Computed properties of BeLiAgGeS4 (I-4)

This crystal was modelled from BeCu2GeSe4 (I-42m; itself a constructed crystal) by replacing 50% of the Cu by Ag in an ordered pattern, then replacing Se by S, then replacing Cu by Li.

How was it computed?
Our DFT code relaxed the cell in HSE06, with our DFT code's soft PAW datasets, plane waves to 420 eV, Gaussian smearing of 0.02 eV. That geometry also served for G0W0@r2SCAN (VASP).

Computing times, on virtual CPUs of a shared AMD EPYC server
Method | k-points | One run
HSE06 (our DFT code) | 7×7×7 | 62 s on 6 CPUs
r2SCAN (our DFT code) | 7×7×7 | 66 s on 1 CPU
r2SCAN+rVV10 (VASP) | 7×7×7 | not given
CAM-B3LYP+SOC (our DFT code) | 3×3×3 | 2.5 min on 2 CPUs
G0W0@r2SCAN (VASP) | 4×4×4 | not given
evGW0@PBEsol (VASP) | 3×3×3 | not given
One run is the wall time to compute the 8-atom cell from scratch, at fixed geometry with those k-points, plus any analysis of its bands, orbitals and charges, which differs between methods. Semilocal runs correct the energies, forces and stresses of CAM-B3LYP+SOC (our DFT code) for a coarse k-mesh, and a single run's time leaves them out.

The G0W0@r2SCAN gap is rough, as its basis and k-mesh aren't fully converged. The formation energy's elemental references include the S8 molecule.

Where are the atoms?
The crystal is tetragonal (I-4). Its primitive cell in JSON:
{"lattice_angstrom": [[-2.5299, 2.5299, 5.9371], [2.5299, -2.5299, 5.9371], [2.5299, 2.5299, -5.9371]], "species": ["Be", "Ag", "Li", "Ge", "S", "S", "S", "S"], "fractional": [[0.0, 0.0, 0.0], [0.25, 0.75, 0.5], [0.75, 0.25, 0.5], [0.5, 0.5, 0.0], [0.8548, 0.3381, 0.9805], [0.6619, 0.6423, 0.5167], [0.3577, 0.8744, 0.0195], [0.1256, 0.1452, 0.4833]]}

What does the calculation predict?
Property | HSE06 | G0W0@r2SCAN
Band gap (eV) | 2.39 | 2.84
Formation energy (eV/atom) | −0.756 | n/a
Volume per atom (Å³) | 19.00 | n/a

In HSE06 the gap is nearly direct. The self-consistent evGW0@PBEsol in the program VASP gives a band gap of 2.86 eV. CAM-B3LYP typically makes a semiconductor's gap 2.5 eV too wide. The hybrid CAM-B3LYP+SOC in our DFT code disagrees on the band gap, giving 5.27 eV. LDA in the program GPAW disagrees on the band gap, giving 1.15 eV.

What is known of its stability?
At 0 K, HSE06 finds no imaginary vibration at the zone centre.